Relaxed surfaces of SiOSr3 (Pnma)

Miller indices refer to the conventional cell with roughly a = 7.2 Å, b = 10.2 Å, c = 7.2 Å. A slab's termination, or an adsorbate's site, needn't be the most stable one. Unless it was free, the lattice is the bulk crystal's, which may come from another functional.

A (001) slab (8 O, 8 Si and 24 Sr atoms), relaxed in r2SCAN with the first 16 atoms held:
40
Lattice="7.1358 0 0 0 10.0923 0 0 0 29.2415" pbc="T T F"
Sr 3.626 7.569 12.43
O 3.568 0 12.839
Si 0.153 2.523 12.806
O 3.568 5.046 12.839
Si 6.983 7.569 12.873
Sr 3.51 2.523 13.249
Sr 1.581 5.346 14.416
Sr 1.581 9.792 14.416
Sr 5.149 5.346 14.825
Sr 5.149 9.792 14.825
Sr 7.078 2.523 15.993
O 0 0 16.402
Si 3.72 2.523 16.436
O 0 5.046 16.402
Si 3.415 7.569 16.368
Sr 0.058 7.569 16.811
Sr 4.844 5.091 7.965
Sr 4.844 10.048 7.965
Sr 0.133 2.523 9.053
O 6.916 0.034 9.301
O 6.916 5.012 9.301
Si 3.783 2.523 9.429
Si 3.657 7.569 9.371
Sr 0.068 7.569 9.451
Sr 2.006 0.17 10.741
Sr 2.006 4.876 10.741
Sr 5.605 0.233 11.362
Sr 5.605 4.813 11.362
Sr 2.037 0.233 17.88
Sr 2.037 4.813 17.88
Sr 5.574 0.17 18.5
Sr 5.574 4.876 18.5
Si 0.215 2.523 19.812
Sr 3.636 7.569 19.79
O 3.348 0.034 19.94
O 3.348 5.012 19.94
Si 0.089 7.569 19.87
Sr 3.701 2.523 20.189
Sr 1.276 5.091 21.276
Sr 1.276 10.048 21.276

A (121) slab (12 O, 12 Si and 36 Sr atoms), relaxed in r2SCAN with the first 20 atoms held:
60
Lattice="10.0842 0 0 -0.0147 14.2669 0 0 0 25.7487" pbc="T T F"
Sr 2.24 0.217 11.304
Sr 7.319 3.339 11.325
Sr 2.809 7.352 11.302
Sr 7.229 10.53 11.267
Sr 0.005 5.349 12.458
Si 4.918 1.85 12.815
Si 10.007 1.884 12.781
O 2.525 5.357 12.874
O 7.567 5.357 12.874
Si 0.132 8.865 12.934
Sr -0.005 12.075 12.866
O 2.517 12.491 12.874
O 7.559 12.491 12.874
Sr 5.039 12.907 12.883
Si 5.126 8.831 12.968
Sr 5.045 5.366 13.29
Sr 2.24 3.362 14.447
Sr 7.815 7.376 14.424
Sr 2.809 10.497 14.445
Sr 7.904 0.184 14.482
Sr 7.453 4.252 7.956
Sr 2.427 6.46 7.961
Sr 7.671 11.377 7.969
Sr 2.45 13.564 7.978
Sr 5.044 8.896 8.894
O 2.503 1.418 9.223
Sr 5.041 1.567 9.22
Sr 0.018 2.056 9.208
O 7.543 2.134 9.238
O 2.566 8.587 9.244
O 7.517 9.263 9.242
Si 4.997 5.422 9.429
Si 10.014 5.366 9.354
Si 5.099 12.492 9.417
Sr -0.003 8.91 9.464
Si 0.054 12.39 9.539
Sr 2.75 3.712 10.848
Sr 7.378 6.993 10.817
Sr 2.689 10.851 10.795
Sr 7.768 14.128 10.789
Sr 7.756 3.722 14.932
Sr 2.3 7.003 14.901
Sr 7.351 10.853 14.959
Sr 2.346 14.13 14.954
Si 4.981 12.592 16.21
Sr 5.052 1.804 16.285
Si 0.052 5.292 16.32
Si 10.02 12.489 16.332
Si 5.119 5.349 16.394
O 7.617 1.451 16.507
O 2.484 2.128 16.504
O 7.591 8.581 16.511
Sr 5.031 8.659 16.541
Sr 0.008 9.147 16.529
O 2.546 9.296 16.526
Sr 0.005 1.819 16.854
Sr 2.622 4.255 17.787
Sr 7.68 6.462 17.793
Sr 2.584 11.417 17.771
Sr 7.448 13.604 17.78

A (110) slab (8 O, 8 Si and 24 Sr atoms), relaxed in r2SCAN:
40
Lattice="7.1254 0 0 0 12.3601 0 0 0 27.1479" pbc="T T F"
Sr 3.078 2.079 7.945
Sr 5.778 4.947 8
Si 6.96 2.094 8.132
Sr 5.738 11.671 8.078
O 3.7 0.136 9.261
O 7.084 6.087 9.481
Sr 1.804 7.364 10.079
Sr 1.43 0.531 10.55
Sr 0.533 4.072 10.662
Si 3.713 4.336 10.652
Si 6.921 10.178 10.723
Sr 5.101 1.476 10.807
Sr 3.757 10.471 10.789
Sr 5.528 7.127 10.975
O 3.416 8.272 12.003
O 0.04 2.039 12.215
Sr 1.494 9.297 13.294
Sr 3.148 6.15 13.408
Si 3.485 12.23 13.437
Sr 2.073 2.637 13.532
Sr 5.636 3.541 13.616
Sr 6.711 0.029 13.74
Si 7.048 6.308 13.711
Sr 5.056 9.241 13.854
O 3.602 4.139 14.932
O 6.979 10.267 15.145
Sr 1.966 11.411 16.172
Sr 1.538 4.702 16.34
Sr 0.195 8.068 16.359
Si 3.358 8.36 16.425
Si 0.15 1.842 16.495
Sr 4.095 2.106 16.486
Sr 4.993 5.648 16.598
Sr 5.367 11.174 17.069
O 3.521 0.091 17.667
O 0.138 6.043 17.887
Si 3.397 4.084 19.015
Sr 2.215 1.231 19.148
Sr 2.176 6.868 19.07
Sr 6.641 4.1 19.203
